Relaxed surfaces of Nb3B2 (P4/mbm)

Miller indices refer to the conventional cell with roughly a = 6.2 Å, c = 3.3 Å. A slab's termination, or an adsorbate's site, needn't be the most stable one. Unless it was free, the lattice is the bulk crystal's, which may come from another functional.

A (201) slab with Nb6 beyond the crystal's formula (16 B and 30 Nb atoms), relaxed in r2SCAN:
46
Lattice="6.2058 0 0 0 9.054 0 0 0 24.4641" pbc="T T F"
Nb 4.179 2.992 7.534
Nb 5.13 7.519 7.534
Nb 3.136 0.258 7.695
Nb 6.172 4.785 7.695
Nb 1.019 2.211 8.116
Nb 2.084 6.738 8.116
B 2.325 4.275 8.267
B 0.778 8.802 8.267
B 5.523 3.12 9.489
B 3.786 7.647 9.489
Nb 5.118 0.697 9.679
Nb 4.19 5.224 9.679
Nb 3.095 2.662 9.956
Nb 0.008 7.189 9.956
Nb 2.026 0.104 10.296
Nb 1.077 4.631 10.296
B 0.658 2.227 10.453
B 2.445 6.754 10.453
B 3.759 0.994 11.753
B 5.55 5.521 11.753
Nb 5.103 3.109 11.908
Nb 4.205 7.636 11.908
Nb 0 0.547 12.232
Nb 3.103 5.074 12.232
Nb 2 2.512 12.556
Nb 1.103 7.039 12.556
B 2.447 0.099 12.711
B 0.656 4.626 12.711
B 3.76 3.394 14.011
B 5.548 7.921 14.011
Nb 4.18 0.99 14.168
Nb 5.129 5.517 14.168
Nb 6.198 2.958 14.508
Nb 3.111 7.485 14.508
Nb 1.088 0.396 14.785
Nb 2.015 4.923 14.785
B 2.42 2.501 14.975
B 0.683 7.028 14.975
B 5.427 1.345 16.198
B 3.881 5.872 16.198
Nb 4.121 3.409 16.349
Nb 5.187 7.936 16.349
Nb 3.069 0.835 16.769
Nb 0.034 5.362 16.769
Nb 1.076 2.628 16.93
Nb 2.027 7.155 16.93

A (201) slab with Nb9 beyond the crystal's formula (34 B and 60 Nb atoms), relaxed in r2SCAN:
94
Lattice="9.054 0 0 0 12.4117 0 0 0 24.7697" pbc="T T F"
B 7.387 6.878 7.566
Nb 5.092 1.056 7.695
Nb 0.578 2.033 7.701
Nb 5.084 7.344 7.659
Nb 0.4 8.06 7.666
Nb 2.382 0.007 7.841
Nb 6.908 9.25 7.785
Nb 6.922 3.05 7.85
Nb 2.377 6.188 7.852
Nb 4.346 4.136 8.255
Nb 8.866 5.162 8.29
B 6.471 5.558 8.294
Nb 4.314 10.345 8.275
Nb 8.871 11.386 8.271
B 1.906 3.861 8.405
B 1.856 10.07 8.401
B 6.405 11.62 8.416
B 0.725 0.673 9.636
B 5.256 2.433 9.633
B 5.24 8.631 9.646
B 0.723 6.873 9.67
Nb 7.354 1.094 9.826
Nb 2.838 2.01 9.828
Nb 2.807 8.218 9.818
Nb 7.343 7.304 9.898
Nb 0.276 3.101 10.124
Nb 4.785 6.197 10.093
Nb 0.248 9.302 10.094
Nb 4.79 12.403 10.109
Nb 6.772 4.203 10.425
Nb 2.229 5.121 10.457
Nb 6.756 10.388 10.452
Nb 2.226 11.33 10.451
B 4.359 3.766 10.594
B 8.873 5.547 10.62
B 4.347 9.962 10.602
B 8.885 11.745 10.602
B 3.119 0.656 11.904
B 7.647 2.452 11.914
B 3.119 6.861 11.907
B 7.651 8.656 11.913
Nb 5.241 2.01 12.046
Nb 0.711 1.097 12.062
Nb 0.709 7.306 12.071
Nb 5.228 8.205 12.064
Nb 7.203 0.002 12.365
Nb 2.674 3.103 12.385
Nb 7.198 6.204 12.404
Nb 2.674 9.309 12.385
Nb 0.106 4.196 12.723
Nb 4.636 5.109 12.708
Nb 0.119 10.412 12.705
Nb 4.638 11.312 12.699
B 6.754 3.754 12.856
B 2.228 5.55 12.866
B 6.75 9.961 12.856
B 2.228 11.756 12.863
B 5.528 0.658 14.15
B 0.988 2.44 14.176
B 5.516 6.873 14.167
B 1 8.655 14.168
Nb 3.118 1.085 14.313
Nb 7.629 2.003 14.344
Nb 3.121 7.288 14.319
Nb 7.645 8.23 14.318
Nb 5.071 3.105 14.646
Nb 0.562 0.009 14.677
Nb 0.557 6.215 14.661
Nb 5.099 9.315 14.676
Nb 2.509 4.195 14.942
Nb 7.047 5.112 14.944
Nb 7.058 11.313 14.872
Nb 2.54 10.4 14.951
B 0.092 3.772 15.137
B 4.622 5.533 15.134
B 0.107 9.986 15.123
B 4.625 11.745 15.1
B 3.441 2.345 16.364
B 7.996 6.997 16.354
B 3.491 8.548 16.369
B 7.93 0.648 16.476
Nb 5.535 1.044 16.479
Nb 1.001 2.07 16.515
Nb 5.53 7.232 16.499
Nb 1.033 8.272 16.495
Nb 2.97 0.018 16.918
Nb 7.479 3.156 16.919
Nb 2.965 6.198 16.929
Nb 7.493 9.368 16.985
Nb 4.769 4.172 17.068
Nb 0.255 5.15 17.075
Nb 4.947 10.557 17.104
Nb 0.264 11.274 17.11
B 7.014 11.739 17.204

A (201) slab with Nb15 beyond the crystal's formula (30 B and 60 Nb atoms), relaxed in r2SCAN:
90
Lattice="6.2058 0 0 0 18.108 0 0 0 24.4641" pbc="T T F"
Nb 4.199 2.96 7.547
Nb 4.207 11.986 7.54
Nb 5.013 7.447 7.569
Nb 5.14 16.586 7.551
Nb 3.144 0.273 7.706
Nb 6.171 4.778 7.698
Nb 3.153 9.305 7.742
Nb 6.195 13.828 7.684
Nb 1.022 2.194 8.131
Nb 2.159 6.589 8.102
Nb 1.08 11.383 8.115
Nb 2.098 15.806 8.12
B 2.336 4.251 8.287
B 2.335 13.357 8.272
B 0.79 17.856 8.279
B 5.53 3.11 9.503
B 3.759 7.633 9.509
B 5.532 12.188 9.483
B 3.793 16.707 9.499
Nb 5.131 0.693 9.702
Nb 4.202 5.218 9.678
Nb 5.04 9.768 9.686
Nb 4.2 14.285 9.676
Nb 0.014 7.201 9.903
Nb 3.104 2.653 9.972
Nb 3.094 11.734 9.965
Nb 0.016 16.245 9.961
Nb 2.032 0.103 10.312
Nb 1.08 4.619 10.308
Nb 2.025 9.171 10.288
Nb 1.084 13.694 10.305
B 2.436 6.748 10.44
B 0.649 11.261 10.42
B 0.665 2.223 10.467
B 2.453 15.811 10.457
B 5.551 5.52 11.749
B 3.743 10.048 11.744
B 3.767 0.992 11.779
B 5.553 14.576 11.754
Nb 5.111 3.103 11.931
Nb 4.2 7.638 11.892
Nb 5.1 12.17 11.903
Nb 4.216 16.688 11.916
Nb 0.01 0.543 12.25
Nb 3.103 5.074 12.232
Nb 6.196 9.604 12.215
Nb 3.103 14.128 12.232
Nb 1.095 7.044 12.533
Nb 1.99 11.567 12.548
Nb 2.006 2.509 12.572
Nb 1.106 16.085 12.561
B 2.463 0.099 12.72
B 0.655 4.627 12.715
B 2.439 9.155 12.685
B 0.653 13.679 12.71
B 3.769 3.399 14.024
B 5.54 7.925 13.997
B 3.753 12.444 14.007
B 5.557 16.994 14.044
Nb 4.181 0.977 14.176
Nb 5.126 5.528 14.156
Nb 4.173 10.045 14.152
Nb 5.122 14.562 14.16
Nb 3.102 7.494 14.492
Nb 6.19 12.011 14.503
Nb 3.112 16.521 14.499
Nb 6.192 2.947 14.561
Nb 1.165 0.379 14.778
Nb 2.004 4.929 14.786
Nb 1.075 9.454 14.762
Nb 2.006 13.97 14.788
B 2.446 2.514 14.955
B 0.676 7.037 14.961
B 2.413 11.549 14.965
B 0.674 16.068 14.981
B 3.87 5.897 16.177
B 5.416 10.4 16.185
B 3.87 14.898 16.192
Nb 5.184 7.953 16.334
Nb 4.108 12.449 16.344
Nb 5.126 16.873 16.349
Nb 4.047 3.558 16.363
Nb 3.053 0.843 16.722
Nb 0.034 5.37 16.766
Nb 3.062 9.875 16.758
Nb 0.01 14.428 16.78
Nb 1.193 2.701 16.895
Nb 2.007 7.188 16.917
Nb 1.065 11.669 16.913
Nb 1.999 16.269 16.924

A (201) slab with Nb6 beyond the crystal's formula (36 B and 60 Nb atoms), relaxed in r2SCAN:
96
Lattice="6.2058 0 0 0 18.108 0 0 0 24.7697" pbc="T T F"
B 3.803 14.309 7.543
B 5.549 9.787 7.552
Nb 4.174 2.997 7.703
Nb 5.069 7.487 7.662
Nb 4.331 11.904 7.672
Nb 4.978 16.361 7.663
Nb 3.093 0.282 7.838
Nb 0.003 4.757 7.842
Nb 3.172 9.295 7.784
Nb 6.174 13.85 7.79
Nb 1.025 2.201 8.271
Nb 2.028 6.738 8.27
B 0.65 8.876 8.29
Nb 1.059 11.257 8.275
B 2.481 13.39 8.253
Nb 2.078 15.797 8.278
B 2.331 4.285 8.421
B 0.755 17.853 8.389
B 5.524 3.124 9.647
B 3.754 7.659 9.635
B 5.562 12.191 9.664
B 3.773 16.707 9.654
Nb 5.108 0.689 9.821
Nb 4.184 5.236 9.821
Nb 5.097 9.756 9.882
Nb 4.221 14.266 9.883
Nb 3.098 2.662 10.113
Nb 0 7.191 10.095
Nb 3.115 11.713 10.102
Nb 6.196 16.237 10.099
Nb 2.018 0.102 10.442
Nb 1.991 9.167 10.435
Nb 1.125 13.695 10.425
Nb 1.073 4.626 10.459
B 0.657 2.221 10.604
B 2.432 6.757 10.6
B 0.667 11.278 10.605
B 2.448 15.8 10.603
B 3.759 0.992 11.911
B 5.547 5.522 11.905
B 3.749 10.05 11.912
B 5.561 14.575 11.916
Nb 5.105 3.11 12.066
Nb 4.196 7.639 12.051
Nb 5.114 12.161 12.063
Nb 4.2 16.691 12.065
Nb 6.197 0.543 12.366
Nb 3.103 5.074 12.385
Nb 0.009 9.605 12.404
Nb 3.103 14.128 12.385
Nb 2.01 2.509 12.718
Nb 1.101 7.038 12.703
Nb 2.006 11.564 12.704
Nb 1.092 16.094 12.707
B 2.457 0.098 12.858
B 0.659 4.626 12.865
B 2.447 9.155 12.858
B 0.644 13.681 12.854
B 3.774 3.39 14.169
B 5.549 7.926 14.166
B 3.758 12.456 14.166
B 5.539 16.977 14.165
Nb 4.215 0.98 14.335
Nb 5.133 5.522 14.311
Nb 4.188 10.046 14.328
Nb 5.081 14.561 14.345
Nb 0 2.957 14.674
Nb 3.108 7.485 14.657
Nb 0.01 12.019 14.671
Nb 3.091 16.542 14.668
Nb 1.108 0.392 14.888
Nb 2.022 4.912 14.949
Nb 1.098 9.459 14.948
Nb 1.985 13.989 14.887
B 2.452 2.489 15.135
B 0.682 7.023 15.122
B 2.433 11.549 15.116
B 0.644 16.064 15.106
B 3.875 5.862 16.349
B 5.45 10.403 16.38
B 5.556 1.271 16.48
Nb 4.177 3.409 16.5
Nb 5.181 7.947 16.498
Nb 4.128 12.458 16.491
B 3.725 14.865 16.517
Nb 5.147 16.998 16.495
Nb 6.202 5.391 16.928
Nb 3.113 9.866 16.932
Nb 3.034 0.853 16.985
Nb 0.032 14.406 16.98
Nb 1.137 2.66 17.108
Nb 2.032 7.15 17.067
Nb 1.228 11.895 17.107
Nb 1.875 16.351 17.097
B 0.657 0.36 17.217
B 2.403 13.947 17.227

A (201) slab with Nb12 beyond the crystal's formula (32 B and 60 Nb atoms), relaxed in r2SCAN:
92
Lattice="6.2058 0 0 0 18.108 0 0 0 24.7697" pbc="T T F"
Nb 4.441 0.339 7.645
B 5.534 16.394 7.559
Nb 5.124 5.024 7.717
Nb 4.176 9.649 7.709
Nb 5.064 14.106 7.668
Nb 3.113 6.881 7.85
Nb 0.003 11.4 7.839
Nb 3.169 15.964 7.786
Nb 6.181 2.424 7.896
Nb 2.029 4.434 8.283
Nb 1.029 8.864 8.283
Nb 2.042 13.379 8.269
B 0.647 15.509 8.299
Nb 1 17.857 8.25
B 0.776 6.411 8.438
B 2.331 10.933 8.421
B 3.755 14.303 9.633
B 5.552 0.718 9.659
B 3.783 5.255 9.658
B 5.527 9.773 9.653
Nb 4.26 2.837 9.844
Nb 5.12 7.346 9.842
Nb 4.184 11.881 9.82
Nb 5.086 16.401 9.885
Nb 3.111 0.277 10.054
Nb 0.008 4.797 10.14
Nb 3.101 9.312 10.119
Nb 0.002 13.836 10.093
Nb 1.991 15.826 10.426
Nb 1.083 2.242 10.457
Nb 2.028 6.759 10.467
Nb 1.075 11.277 10.461
B 2.455 4.327 10.591
B 0.663 8.88 10.615
B 2.433 13.408 10.597
B 0.663 17.929 10.596
B 5.554 3.118 11.918
B 3.764 7.647 11.927
B 5.548 12.174 11.904
B 3.743 16.707 11.895
Nb 5.099 0.71 12.045
Nb 4.195 14.29 12.046
Nb 4.201 5.236 12.083
Nb 5.107 9.767 12.071
Nb 3.103 2.674 12.385
Nb 6.2 7.199 12.38
Nb 3.103 11.728 12.385
Nb 0.006 16.256 12.39
Nb 2.005 0.111 12.686
Nb 1.107 4.637 12.724
Nb 2.011 9.165 12.723
Nb 1.099 13.688 12.698
B 2.442 15.808 12.843
B 0.651 2.229 12.851
B 2.463 6.748 12.875
B 0.658 11.281 12.865
B 3.751 1.02 14.179
B 5.542 5.526 14.174
B 3.773 10.047 14.173
B 5.543 14.575 14.155
Nb 5.123 3.105 14.312
Nb 4.215 7.629 14.343
Nb 5.131 12.178 14.309
Nb 4.177 16.697 14.302
Nb 6.198 0.55 14.63
Nb 3.095 5.07 14.715
Nb 6.204 9.619 14.676
Nb 3.104 14.143 14.651
Nb 1.946 2.511 14.926
Nb 1.12 7.054 14.885
Nb 2.021 11.574 14.95
Nb 1.086 16.109 14.928
B 2.422 0.092 15.112
B 0.654 4.63 15.111
B 2.451 9.152 15.136
B 0.679 13.682 15.117
B 3.875 12.522 16.348
B 5.43 17.044 16.332
Nb 4.177 0.913 16.487
Nb 5.206 5.598 16.519
B 5.559 7.946 16.471
Nb 4.164 10.076 16.501
Nb 5.177 14.592 16.487
Nb 0.025 2.923 16.873
Nb 6.202 12.055 16.93
Nb 3.092 16.574 16.92
Nb 3.037 7.491 16.983
Nb 1.082 0.323 17.053
Nb 1.765 5.008 17.125
Nb 1.142 9.349 17.102
Nb 2.03 13.806 17.06
B 0.672 7.061 17.211

A (201) slab with Nb3 beyond the crystal's formula (18 B and 30 Nb atoms), relaxed in r2SCAN:
48
Lattice="6.2058 0 0 0 9.054 0 0 0 24.7697" pbc="T T F"
B 3.772 5.266 7.561
Nb 4.226 2.955 7.657
Nb 4.962 7.337 7.674
Nb 3.061 0.244 7.842
Nb 6.128 4.777 7.788
Nb 1.049 2.182 8.261
B 2.451 4.349 8.292
Nb 2.053 6.741 8.287
B 0.733 8.81 8.392
B 5.544 3.125 9.634
B 3.758 7.659 9.663
Nb 5.109 0.696 9.815
Nb 4.207 5.219 9.894
Nb 3.097 2.657 10.09
Nb 6.183 7.188 10.108
Nb 1.104 4.639 10.429
Nb 2.012 0.096 10.456
B 0.662 2.223 10.591
B 2.434 6.749 10.615
B 3.758 0.991 11.904
B 5.559 5.524 11.921
Nb 5.112 3.106 12.05
Nb 4.198 7.639 12.072
Nb 0 0.547 12.385
Nb 3.103 5.074 12.385
Nb 2.008 2.508 12.698
Nb 1.094 7.041 12.72
B 0.647 4.624 12.848
B 2.447 0.102 12.865
B 3.772 3.398 14.155
B 5.544 7.924 14.178
Nb 4.194 0.997 14.314
Nb 5.102 5.508 14.341
Nb 0.023 2.96 14.662
Nb 3.109 7.49 14.679
Nb 1.998 4.928 14.876
Nb 1.096 0.398 14.954
B 2.448 2.489 15.106
B 0.661 7.023 15.136
B 5.473 1.338 16.377
Nb 4.153 3.407 16.482
B 3.755 5.798 16.478
Nb 5.157 7.965 16.509
Nb 3.145 0.85 16.927
Nb 0.078 5.371 16.982
Nb 1.244 2.81 17.096
Nb 1.98 7.192 17.112
B 2.434 4.881 17.209

A (201) slab with Nb3 beyond the crystal's formula (38 B and 60 Nb atoms), relaxed in r2SCAN:
98
Lattice="6.2058 0 0 0 18.108 0 0 0 24.7697" pbc="T T F"
B 5.521 9.782 7.55
B 3.794 14.298 7.545
B 3.76 5.268 7.559
Nb 4.227 2.965 7.653
Nb 4.975 7.382 7.682
Nb 4.317 11.884 7.673
Nb 4.969 16.357 7.656
Nb 3.067 0.249 7.836
Nb 6.137 4.771 7.779
Nb 3.136 9.313 7.796
Nb 6.163 13.848 7.794
Nb 1.063 2.201 8.257
B 2.448 4.356 8.292
Nb 2.039 6.741 8.284
B 0.622 8.862 8.271
Nb 1.042 11.249 8.276
B 2.469 13.379 8.256
Nb 2.073 15.785 8.274
B 0.746 17.857 8.377
B 5.55 3.134 9.627
B 3.772 16.704 9.65
B 3.74 7.672 9.671
B 5.551 12.183 9.665
Nb 5.117 0.692 9.804
Nb 4.207 5.231 9.888
Nb 5.083 9.748 9.884
Nb 4.218 14.261 9.881
Nb 3.105 2.661 10.083
Nb 6.185 7.189 10.109
Nb 3.103 11.707 10.107
Nb 6.195 16.236 10.094
Nb 2.025 0.095 10.438
Nb 1.106 4.639 10.427
Nb 1.972 9.164 10.439
Nb 1.119 13.69 10.426
B 0.67 2.225 10.584
B 2.428 6.754 10.612
B 0.653 11.272 10.607
B 2.447 15.796 10.601
B 3.768 0.994 11.898
B 5.557 5.525 11.922
B 3.74 10.047 11.921
B 5.562 14.575 11.914
Nb 5.117 3.111 12.049
Nb 4.188 7.641 12.076
Nb 5.11 12.161 12.068
Nb 4.206 16.691 12.06
Nb -0.001 0.545 12.353
Nb 3.103 5.074 12.385
Nb 0.001 9.602 12.416
Nb 3.103 14.128 12.385
Nb 2.017 2.506 12.694
Nb 1.089 7.036 12.721
Nb 2 11.564 12.71
Nb 1.096 16.095 12.701
B 2.466 0.1 12.849
B 0.649 4.622 12.848
B 2.438 9.153 12.872
B 0.644 13.68 12.856
B 3.778 3.394 14.158
B 5.536 7.922 14.186
B 3.759 12.459 14.168
B 5.553 16.983 14.163
Nb 4.234 0.984 14.33
Nb 5.1 5.508 14.342
Nb 4.181 10.053 14.332
Nb 5.087 14.566 14.344
Nb 0.021 2.958 14.66
Nb 3.1 7.487 14.686
Nb 0.011 12.02 14.676
Nb 3.103 16.548 14.663
Nb 1.123 0.4 14.886
Nb 1.999 4.917 14.881
Nb 1.988 13.995 14.888
Nb 1.089 9.455 14.966
B 2.466 2.476 15.099
B 0.656 7.014 15.143
B 2.434 11.552 15.12
B 0.655 16.073 15.104
B 5.46 10.398 16.393
B 5.584 1.286 16.499
Nb 4.167 3.407 16.486
B 3.758 5.792 16.477
Nb 5.142 7.947 16.513
Nb 4.133 12.47 16.496
B 3.736 14.877 16.513
Nb 5.164 17.007 16.494
Nb 3.138 9.898 16.934
Nb 3.07 0.834 16.973
Nb 0.069 5.376 16.991
Nb 0.042 14.407 16.976
Nb 1.231 2.765 17.088
Nb 1.979 7.182 17.116
Nb 1.237 11.899 17.113
Nb 1.889 16.372 17.097
B 0.685 0.365 17.22
B 2.446 4.879 17.21
B 2.412 13.958 17.225

A (201) slab with Nb3 beyond the crystal's formula (38 B and 60 Nb atoms), relaxed in r2SCAN:
98
Lattice="9.054 0 0 0 12.4117 0 0 0 24.7697" pbc="T T F"
B 0.716 0.688 7.55
B 5.236 2.429 7.541
B 5.281 8.631 7.557
Nb 7.349 1.234 7.673
Nb 2.825 1.88 7.668
Nb 7.342 7.428 7.678
Nb 2.961 8.188 7.664
Nb 4.779 0.052 7.801
Nb 0.258 3.087 7.784
Nb 4.783 6.265 7.775
Nb 0.255 9.316 7.84
B 4.317 3.739 8.283
Nb 6.73 4.144 8.276
Nb 2.188 5.164 8.265
B 4.365 9.955 8.263
Nb 6.75 10.36 8.276
Nb 2.198 11.364 8.267
B 8.848 11.791 8.266
B 8.819 5.45 8.385
B 3.132 6.865 9.629
B 3.13 0.654 9.664
B 7.655 2.446 9.667
B 7.667 8.658 9.656
Nb 0.699 7.307 9.807
Nb 0.689 1.11 9.877
Nb 5.208 1.993 9.879
Nb 5.23 8.199 9.889
Nb 7.183 0.013 10.108
Nb 2.645 3.103 10.094
Nb 7.189 6.221 10.1
Nb 2.671 9.311 10.095
Nb 4.638 5.094 10.417
Nb 0.114 10.426 10.42
Nb 4.638 11.3 10.434
Nb 0.096 4.193 10.452
B 6.746 3.765 10.605
B 2.23 5.54 10.588
B 6.754 9.976 10.605
B 2.216 11.754 10.602
B 5.52 0.648 11.923
B 0.994 2.451 11.915
B 5.526 6.852 11.914
B 0.994 8.659 11.907
Nb 3.109 1.093 12.068
Nb 7.633 2.004 12.077
Nb 3.11 7.298 12.051
Nb 7.645 8.22 12.061
Nb 5.074 3.103 12.385
Nb 0.548 6.21 12.363
Nb 5.074 9.309 12.385
Nb 0.546 12.407 12.406
Nb 2.515 4.201 12.693
Nb 7.039 5.113 12.702
Nb 2.503 10.398 12.709
Nb 7.038 11.319 12.719
B 4.628 5.558 12.846
B 0.1 3.755 12.855
B 0.1 9.959 12.863
B 4.622 11.766 12.856
B 7.917 0.666 14.181
B 3.402 2.441 14.164
B 7.932 6.863 14.168
B 3.394 8.642 14.164
Nb 0.998 2.013 14.318
Nb 5.509 7.317 14.335
Nb 0.979 8.192 14.35
Nb 5.51 1.112 14.353
Nb 7.502 3.103 14.675
Nb 2.964 6.192 14.662
Nb 7.477 9.307 14.674
Nb 2.958 12.397 14.669
Nb 4.94 4.213 14.891
Nb 0.404 5.096 14.892
Nb 4.918 10.418 14.881
Nb 0.395 11.311 14.962
B 2.493 3.76 15.103
B 7.017 5.552 15.106
B 2.481 9.96 15.114
B 7.016 11.753 15.141
B 1.328 0.756 16.385
Nb 7.959 1.042 16.505
Nb 3.417 2.062 16.493
B 5.831 2.467 16.486
B 1.3 6.827 16.504
Nb 7.949 7.254 16.503
Nb 3.398 8.257 16.494
B 5.783 8.662 16.507
Nb 0.838 9.301 16.93
Nb 0.835 3.119 16.986
Nb 5.368 6.154 16.969
Nb 5.365 12.352 16.995
Nb 7.323 4.326 17.101
Nb 2.798 4.972 17.097
Nb 7.186 10.43 17.106
Nb 2.806 11.189 17.092
B 4.912 3.777 17.229
B 0.378 5.518 17.22
B 4.866 9.987 17.213

A (201) slab with Nb2 beyond the crystal's formula (40 B and 62 Nb atoms), relaxed in r2SCAN:
102
Lattice="9.054 0 0 0 12.4117 0 0 0 27.6896" pbc="T T F"
Nb 6.639 10.25 7.725
B 7.6 8.653 8.937
B 3.097 0.683 9.013
B 7.662 2.412 8.998
B 3.119 6.889 8.983
Nb 0.725 1.21 9.123
Nb 5.213 1.877 9.107
Nb 0.742 7.415 9.109
Nb 5.225 8.133 9.118
Nb 2.671 3.06 9.242
Nb 7.183 6.224 9.244
Nb 2.678 9.273 9.248
Nb 7.202 12.409 9.268
B 6.729 3.719 9.693
Nb 0.075 4.137 9.717
Nb 4.611 5.169 9.715
B 2.208 5.574 9.688
Nb 0.06 10.361 9.698
Nb 4.637 11.343 9.677
B 2.208 11.775 9.747
B 6.707 9.965 9.907
B 5.516 0.658 11.124
B 1.014 2.454 11.114
B 5.538 6.845 11.124
B 1.011 8.659 11.101
Nb 3.098 1.116 11.331
Nb 7.62 1.976 11.328
Nb 3.096 7.325 11.328
Nb 7.626 8.189 11.294
Nb 5.06 3.096 11.547
Nb 0.537 6.207 11.538
Nb 0.532 0.01 11.565
Nb 5.046 9.299 11.595
Nb 2.513 4.223 11.88
Nb 7.038 5.079 11.876
Nb 2.506 10.425 11.883
Nb 7.026 11.306 11.929
B 0.091 3.759 12.05
B 4.625 5.542 12.051
B 0.099 9.966 12.053
B 4.614 11.752 12.064
B 7.921 0.655 13.386
B 3.396 2.456 13.376
B 7.928 6.851 13.358
B 3.392 8.661 13.381
Nb 5.51 1.097 13.536
Nb 0.987 2.01 13.531
Nb 5.515 7.296 13.525
Nb 0.988 8.207 13.507
Nb 2.943 0.002 13.849
Nb 7.474 3.103 13.845
Nb 2.951 6.204 13.84
Nb 7.474 9.309 13.845
Nb 4.906 4.196 14.158
Nb 0.384 5.109 14.153
Nb 4.906 10.41 14.182
Nb 0.379 11.322 14.164
B 2.498 3.75 14.313
B 7.026 5.551 14.304
B 2.502 9.956 14.308
B 7.02 11.767 14.331
B 1.269 0.664 15.638
B 5.803 2.447 15.64
B 1.28 6.866 15.626
B 5.795 8.652 15.637
Nb 7.91 1.127 15.814
Nb 3.381 1.982 15.809
Nb 7.922 7.311 15.761
Nb 3.388 8.192 15.807
Nb 0.833 3.11 16.143
Nb 5.362 6.195 16.124
Nb 0.848 9.319 16.095
Nb 5.356 12.41 16.152
Nb 7.328 4.23 16.361
Nb 2.796 5.09 16.358
Nb 7.322 10.429 16.395
Nb 2.798 11.293 16.362
B 4.88 3.752 16.576
B 0.378 5.548 16.565
B 4.883 9.958 16.589
B 0.356 11.773 16.565
B 8.241 8.652 17.783
B 3.686 6.843 17.943
B 3.686 0.632 18.002
Nb 1.283 1.037 17.974
Nb 5.818 2.069 17.973
B 8.219 2.487 17.996
Nb 1.257 7.275 18.012
Nb 5.834 8.256 17.992
Nb 3.223 3.146 18.448
Nb 7.746 6.209 18.421
Nb 3.215 9.344 18.441
Nb 7.765 12.394 18.445
Nb 0.681 4.329 18.583
Nb 5.169 4.996 18.567
Nb 0.669 10.484 18.571
Nb 5.152 11.203 18.58
B 7.286 3.794 18.692
B 2.797 5.523 18.677
B 2.775 11.729 18.706
B 7.348 9.964 18.752
Nb 8.309 8.368 19.965

A (201) slab with Nb8 beyond the crystal's formula (36 B and 62 Nb atoms), relaxed in r2SCAN:
98
Lattice="6.2058 0 0 0 18.108 0 0 0 27.6896" pbc="T T F"
Nb 2.187 15.704 7.719
B 3.79 16.683 8.93
B 5.528 12.157 9.013
Nb 5.004 0.752 9.104
Nb 5.066 9.881 9.118
Nb 4.272 14.28 9.097
Nb 4.193 5.407 9.154
Nb 3.101 2.69 9.301
Nb 0.005 7.159 9.305
Nb 3.152 11.716 9.256
Nb 0.024 16.279 9.257
Nb 2.089 0.079 9.702
Nb 1.018 4.599 9.727
Nb 2.027 9.134 9.726
B 0.644 11.276 9.748
Nb 1.075 13.697 9.668
B 0.767 2.148 9.844
B 2.336 6.688 9.878
B 2.46 15.773 9.895
B 3.778 1.013 11.106
B 5.525 5.528 11.108
B 3.755 10.055 11.09
B 5.561 14.574 11.133
Nb 5.11 3.099 11.286
Nb 4.185 7.64 11.278
Nb 5.093 12.162 11.336
Nb 4.238 16.675 11.301
Nb 6.202 0.541 11.55
Nb 3.098 5.063 11.568
Nb 0.001 9.591 11.552
Nb 3.112 14.11 11.592
Nb 2.015 2.501 11.9
Nb 1.077 7.027 11.919
Nb 1.993 11.567 11.895
Nb 1.118 16.084 11.915
B 2.459 0.097 12.056
B 0.658 4.625 12.063
B 2.435 9.158 12.057
B 0.663 13.672 12.057
B 3.76 3.398 13.371
B 5.548 7.924 13.366
B 3.748 12.445 13.378
B 5.554 16.98 13.37
Nb 4.21 0.988 13.514
Nb 5.105 5.513 13.526
Nb 4.196 10.039 13.51
Nb 5.111 14.561 13.53
Nb 6.199 2.947 13.831
Nb 3.103 7.474 13.845
Nb 3.103 16.528 13.845
Nb 0.007 12.001 13.859
Nb 1.095 0.387 14.16
Nb 2.01 4.909 14.179
Nb 1.101 9.435 14.164
Nb 1.995 13.96 14.175
B 2.458 2.503 14.311
B 0.658 7.024 14.324
B 2.445 11.55 14.319
B 0.652 16.076 14.32
B 5.543 1.276 15.633
B 3.771 5.79 15.632
B 5.548 10.323 15.627
B 3.747 14.85 15.634
Nb 4.213 3.38 15.794
Nb 5.129 7.921 15.771
Nb 4.191 12.446 15.79
Nb 5.088 16.972 15.775
Nb 3.094 0.838 16.097
Nb 6.205 5.357 16.137
Nb 3.107 9.885 16.122
Nb 0.004 14.407 16.14
Nb 1.113 2.786 16.354
Nb 2.021 7.307 16.412
Nb 1.095 11.849 16.403
Nb 1.968 16.381 16.389
B 0.644 0.374 16.557
B 2.451 4.892 16.6
B 0.681 9.419 16.582
B 2.428 13.935 16.584
B 3.87 8.26 17.812
B 5.439 12.799 17.846
B 3.746 17.283 17.795
B 5.562 3.671 17.942
Nb 5.131 1.251 18.021
Nb 4.178 5.814 17.963
Nb 5.188 10.349 17.963
Nb 4.117 14.869 17.988
Nb 3.054 3.232 18.434
Nb 6.201 7.789 18.385
Nb 3.105 12.258 18.388
Nb 6.182 16.777 18.432
Nb 2.013 9.541 18.536
Nb 1.934 0.668 18.592
Nb 1.14 5.066 18.571
Nb 1.202 14.196 18.586
B 0.678 2.791 18.677
B 2.415 16.373 18.76
Nb 4.019 17.352 19.971
